Relaxed structures: amorphous Zn64W20Ge16 oxide

A learned potential made each cell by melting and quenching, and DFT then relaxed it at 0 K.

A cell of the glass, with its volume free (Ge6O61W8Zn25), relaxed in r2SCAN+rVV10:
100
Lattice="10.9182 0 0 0 10.9182 0 0 0 10.9182" pbc="T T T"
Zn 7.977 4.755 0.082
O 3.336 6.344 0.263
O 8.3 6.679 0.539
O 1.644 9.437 0.49
O 10.394 1.135 0.694
O 4.501 2.924 0.823
Zn 4.339 7.926 0.844
W 10.908 2.93 0.893
Zn 4.705 4.987 0.882
O 0.367 6.742 0.983
O 9.638 4.097 1.087
Zn 8.699 0.029 1.212
O 4.239 0.17 1.168
Zn 1.214 0.279 1.205
O 6.907 1.249 1.31
Ge 0.522 8.43 1.38
O 1.563 3.646 1.484
Zn 1.937 5.75 1.507
O 5.638 6.525 1.662
O 9.975 9.32 1.681
W 5.22 1.526 1.764
Ge 7.264 7.138 1.831
O 7.018 8.896 1.913
O 7.334 3.993 2.087
O 3.368 5.268 2.707
O 4.199 8.509 2.653
O 10.841 2.099 2.875
O 2.031 0.528 3.011
O 1.268 8.334 2.995
Zn 3.003 3.509 3.17
O 8.287 10.792 3.221
O 4.655 2.433 3.309
Zn 3.494 10.106 3.272
O 7.729 6.433 3.389
Zn 4.353 6.758 3.446
Ge 6.765 9.894 3.359
O 5.444 0.146 3.476
Zn 9.477 9.331 3.61
W 7.564 4.476 3.747
W 0.704 1.158 4.218
O 5.878 4.67 4.3
O 9.322 4.841 4.445
O 0.128 10.31 4.412
O 1.815 2.835 4.542
O 7.594 2.788 4.685
O 10.056 7.809 4.652
Zn 5.658 1.777 4.886
W 1.19 8.43 4.858
O 6.904 9.067 4.887
O 2.714 9.363 5.016
O 1.653 6.737 5.119
O 10.032 1.7 5.285
Ge 9.397 6.336 5.422
O 4.616 6.676 5.369
Zn 6.252 7.488 5.809
O 1.609 0.958 5.927
Zn 5.048 4.776 5.991
O 4.173 2.134 6.117
O 7.77 6.372 6.164
O 6.9 0.965 6.262
W 8.57 1.948 6.329
W 2.303 2.857 6.444
O 3.126 4.508 6.398
Zn 3.02 6.504 6.423
Zn 6.959 10.006 6.645
O 0.757 8.8 6.689
O 10.345 6.032 6.839
O 0.741 3.431 7.088
O 8.637 3.521 7.094
Zn 1.751 10.402 7.196
O 5.795 8.656 7.441
O 8.585 9.351 7.435
O 6.031 4.624 7.613
O 9.075 0.941 7.732
Zn 4.438 1.102 7.747
Zn 7.885 5.321 7.807
Zn 0.298 7.393 7.91
O 3.52 10.286 8.032
O 2.542 1.951 8.087
O 3.231 7.372 8.101
Zn 10.635 4.552 8.322
Ge 4.339 8.715 8.379
O 0.316 10.772 8.595
W 9.535 10.002 8.799
O 5.257 2.114 9.131
Ge 5.363 3.881 9.055
O 0.785 6.014 9.149
Zn 0.912 1.556 9.152
O 3.642 4.271 9.306
O 9.014 5.16 9.325
O 10.164 8.397 9.394
Zn 2.648 5.97 9.466
O 0.228 3.134 9.995
Zn 3.324 2.546 10.143
O 4.504 8.966 10.115
O 8.547 10.53 10.158
O 6.169 4.614 10.412
Zn 10.027 6.551 10.367
Zn 3.217 10.356 10.475
O 2.204 1.096 10.615

A cell of the glass, with its volume free (Ge6O61W8Zn25), relaxed in r2SCAN+rVV10:
100
Lattice="10.9199 0 0 0 10.9199 0 0 0 10.9199" pbc="T T T"
O 3.643 8.494 0.01
W 1.883 0.751 0.393
O 5.238 6.048 0.493
O 1.127 7.868 0.625
O 9.993 5.162 0.7
O 6.573 9.642 0.698
W 7.065 1.057 0.896
O 1.921 4.571 1.081
O 7.657 2.691 1.152
Zn 8.674 6.52 1.259
Zn 10.804 9.231 1.317
O 8.98 8.437 1.485
O 3.125 1.41 1.602
Zn 0.874 6.142 1.58
Ge 2.799 8.446 1.566
O 1.791 10.077 1.845
O 0.483 1.618 1.874
Zn 3.303 3.336 1.907
O 8.307 0.132 2.061
Ge 7.624 9.4 2.128
Zn 5.689 5.311 2.209
O 5.836 0.994 2.317
O 7.513 5.542 2.398
Zn 4.164 0.095 2.63
O 2.528 6.972 2.567
O 4.173 9.128 2.601
Zn 8.392 3.914 2.72
O 10.396 6.406 3.021
O 4.626 4.039 3.135
W 0.52 2.364 3.459
Zn 5.653 2.416 3.553
O 1.967 3.416 3.582
O 10.025 3.4 3.581
O 6.849 9.022 3.612
O 10.857 9.163 3.556
Zn 1.74 10.284 3.941
O 7.412 2.981 4.157
O 3.453 0.671 4.36
Zn 2.756 7.136 4.44
W 10.481 7.589 4.356
Zn 4.766 8.966 4.501
O 0.56 0.981 4.639
Zn 3.469 4.175 4.768
O 2.748 8.998 4.975
O 8.993 7.521 5.331
O 5.46 2.056 5.42
O 0.905 7.06 5.378
Zn 7.412 8.639 5.434
O 3.506 5.859 5.65
O 5.712 7.822 5.842
O 3.035 2.756 6.019
W 7.233 3.158 6.012
O 8.793 4.011 6.142
O 5.085 10.328 6.127
W 4.057 0.943 6.169
O 6.089 4.414 6.55
Zn 5.241 6.091 6.462
O 0.011 9.651 6.487
Zn 0.506 0.738 6.674
O 8.025 10.002 6.664
O 1.212 4.854 6.782
Zn 1.958 9.22 6.799
O 2.442 0.291 6.876
O 7.458 1.849 7.21
Zn 10.311 4.261 7.193
Zn 2.045 6.54 7.203
Ge 1.969 3.349 7.272
O 0.444 2.499 7.407
Zn 4.988 8.614 7.548
Ge 9.514 9.723 7.529
Zn 6.581 0.164 7.643
O 4.791 1.376 7.849
O 3.166 8.131 7.794
O 10.002 0.384 8.251
O 0.8 7.459 8.44
O 5.505 6.624 8.458
O 3.105 3.478 8.594
O 9.341 5.108 8.745
Zn 10.004 6.922 8.829
O 9.113 8.644 8.864
O 6 9.638 8.851
Zn 5.015 2.545 9.395
O 0.819 4.515 9.521
O 6.391 4.124 9.585
Zn 2.246 7.873 9.667
O 3.066 5.959 9.78
Ge 9.802 0.893 9.915
W 6.191 5.853 9.919
Zn 7.531 9.029 9.947
Ge 10.101 4.29 10.123
O 9.709 2.599 10.17
O 2.945 10.866 10.17
O 8.2 0.338 10.32
W 2.544 4.363 10.264
O 7.7 6.794 10.321
Zn 4.8 9.988 10.379
O 1.632 2.279 10.485
O 5.692 1.059 10.593
O 4.061 3.486 10.914
O 0.086 10.88 10.851

A cell of the glass, with its volume free (Ge7O60W7Zn25), relaxed in r2SCAN+rVV10:
99
Lattice="10.7356 0 0 0 10.7356 0 0 0 10.7356" pbc="T T T"
O 5.621 6.815 0.233
Zn 1.754 7.073 0.182
O 8.451 7.778 0.174
O 6.299 9.436 0.241
Ge 2.345 3.936 0.379
O 9.834 0.398 0.532
O 7.653 5.148 0.483
O 1.671 10.52 0.537
W 4.755 8.465 0.662
O 7.109 1.637 0.781
Zn 5.658 4.641 0.76
Zn 9.55 4.428 0.946
O 4.213 10.44 1.146
O 0.776 3.727 1.159
O 3.722 4.45 1.497
Zn 6.06 0.175 1.61
Ge 2.675 0.179 1.921
Ge 9.036 7.536 1.862
O 9.931 6.045 1.981
O 10.269 8.797 2.047
O 1.96 6.777 2.073
O 9.025 3.029 2.277
O 6.263 3.541 2.254
O 4.417 8.101 2.338
O 2.596 1.862 2.373
Zn 9.632 10.607 2.382
W 7.476 2.291 2.705
Zn 4.22 2.944 2.717
O 7.771 0.351 2.774
Zn 0.757 2.623 2.815
Zn 3.677 6.224 2.839
O 7.701 7.769 2.983
Zn 1.26 8.378 2.978
O 5.652 5.883 3.1
O 5.473 1.33 3.169
Zn 0.634 5.876 3.297
O 2.261 9.962 3.318
O 10.54 1.109 3.604
O 0.928 4.157 4.032
Zn 7.42 9.443 4.178
O 8.363 5.424 4.335
W 6.794 6.293 4.404
O 7.414 2.579 4.532
O 4.503 3.181 4.632
O 9.306 9.61 4.641
O 1.032 7.37 4.677
O 3.503 6.32 4.792
Ge 10.113 0.357 5.142
O 6.573 0.097 5.233
W 5.422 1.59 5.166
Zn 2.386 10.523 5.176
O 6.655 7.907 5.281
Zn 8.355 3.879 5.609
O 3.966 0.693 5.702
Zn 10.365 8.23 5.701
Ge 1.046 3.87 5.76
Zn 4.158 4.667 5.796
O 6.14 5.337 5.818
O 1.451 2.204 5.932
O 0.701 10.321 6.032
O 3.363 8.95 6.08
W 2.666 7.269 6.219
O 9.312 1.27 6.423
O 10.149 4.25 6.44
O 2.107 5.022 6.542
O 5.995 2.182 6.758
Zn 7.526 0.614 6.986
O 9.179 7.633 7.018
Zn 7.345 7.971 7.189
O 1.216 7.556 7.269
Zn 4.62 10.044 7.29
Zn 0.537 1.313 7.366
O 3.776 6.77 7.517
O 8.01 3.937 7.587
O 4.426 4.137 7.689
O 6.478 9.609 7.698
Zn 6.23 4.818 7.927
W 9.708 4.042 8.383
Zn 2.951 5.122 8.388
Zn 10.38 7.451 8.45
O 0.408 3.001 8.48
O 4.121 0.574 8.631
Zn 4.548 2.424 8.555
O 6.991 6.527 8.604
O 0.895 0.23 8.896
O 7.442 1.139 8.879
O 10.09 5.6 9.118
O 9.208 9.729 9.096
Zn 7.255 10.027 9.435
Zn 2.679 0.728 9.818
O 5.964 3.524 9.75
Ge 7.336 2.447 9.983
O 8.945 3.242 9.964
O 2.996 2.656 10.12
O 2.182 5.374 10.07
O 0.447 8.245 10.103
W 10.64 10.046 10.106
Ge 7.314 6.58 10.309
O 3.335 8.24 10.382

A cell of the glass, with its volume free (Ge6O61W8Zn25), relaxed in r2SCAN+rVV10:
100
Lattice="11.0646 0 0 0 11.0646 0 0 0 11.0646" pbc="T T T"
Ge 4.139 3.128 0.184
O 9.962 3.917 0.325
Zn 6.17 0.505 0.612
O 7.128 4.033 0.597
Ge 6.738 7.477 0.626
O 0.213 1.54 0.665
O 0.989 5.816 0.72
O 8.045 8.626 0.661
O 1.272 10.034 0.746
O 2.55 3.252 0.94
Zn 8.578 2.667 0.957
Ge 4.24 9.301 1.31
Ge 10.94 4.678 1.542
O 5.287 7.863 1.514
Zn 9.438 7.523 1.589
O 4.844 3.869 1.686
O 7.507 1.335 1.833
O 7.345 6.27 1.861
O 5.024 10.742 1.967
Zn 1.483 2.037 2.095
W 6.498 4.654 2.297
O 9.921 5.799 2.405
O 11.018 8.418 2.501
Zn 2.996 4.37 2.575
O 3.195 8.764 2.62
Zn 1.565 9.75 2.663
O 0.554 3.684 2.827
O 9.538 10.957 2.831
O 2.206 0.599 3.137
Zn 0.876 6.86 3.172
O 7.551 3.642 3.251
O 2.511 6 3.309
Zn 4.043 7.12 3.437
O 5.411 5.517 3.536
O 8.698 8.146 3.497
Zn 4.127 0.477 3.577
W 7.273 1.094 3.674
W 9.88 9.537 3.792
O 5.65 1.733 4.002
O 6.968 10.443 3.969
Zn 8.997 6.283 4.061
O 3.062 3.124 4.199
O 0.611 9.772 4.47
O 10.868 6.246 4.748
Zn 1.051 0.517 4.786
Zn 0.089 4.311 4.799
O 8.449 1.631 4.9
Zn 5.906 9.246 5.109
O 7.701 5.649 5.23
O 4.745 7.639 5.224
O 0.515 2.309 5.301
O 4.48 10.584 5.33
O 9.246 9.932 5.406
Zn 5.869 6.118 5.565
W 2.472 2.891 5.844
Zn 9.789 2.077 6.208
O 9.539 4.086 6.192
O 7.271 8.46 6.233
O 2.36 0.972 6.273
Zn 11.011 7.262 6.315
O 1.577 4.375 6.356
Zn 3.511 7.659 6.751
Ge 3.657 10.925 6.836
O 3.91 3.08 6.858
W 8.363 5.227 7.011
O 1.62 7.222 7.092
O 9.197 6.812 7.155
W 8.631 9.101 7.236
O 10.49 8.961 7.347
O 6.52 5.291 7.36
O 2.974 9.466 7.5
O 8.235 10.879 7.54
O 3.87 6.16 7.926
Zn 2.081 5.518 7.959
O 9.823 1.862 8.08
O 4.497 0.637 8.152
O 6.924 2.303 8.197
Zn 1.29 8.785 8.246
Zn 5.004 2.539 8.394
O 8.678 4.589 8.733
O 8.08 8.584 8.836
W 8.083 1.159 8.896
Zn 5.301 5.678 8.999
O 0.523 5.029 9.101
Zn 10.238 3.423 9.301
O 1.739 0.406 9.469
O 4.524 3.925 9.734
Zn 3.709 0.034 9.831
O 0.522 8.021 9.84
O 7.074 0.17 10.012
O 10.019 10.493 10.048
Ge 0.228 6.349 10.247
Zn 9.425 8.634 10.203
O 8.874 2.035 10.265
O 6.529 6.465 10.285
Zn 8.136 5.233 10.472
W 0.492 0.096 10.724
O 9.577 6.627 10.706
O 3.965 9.456 10.692
O 4.618 1.487 10.904
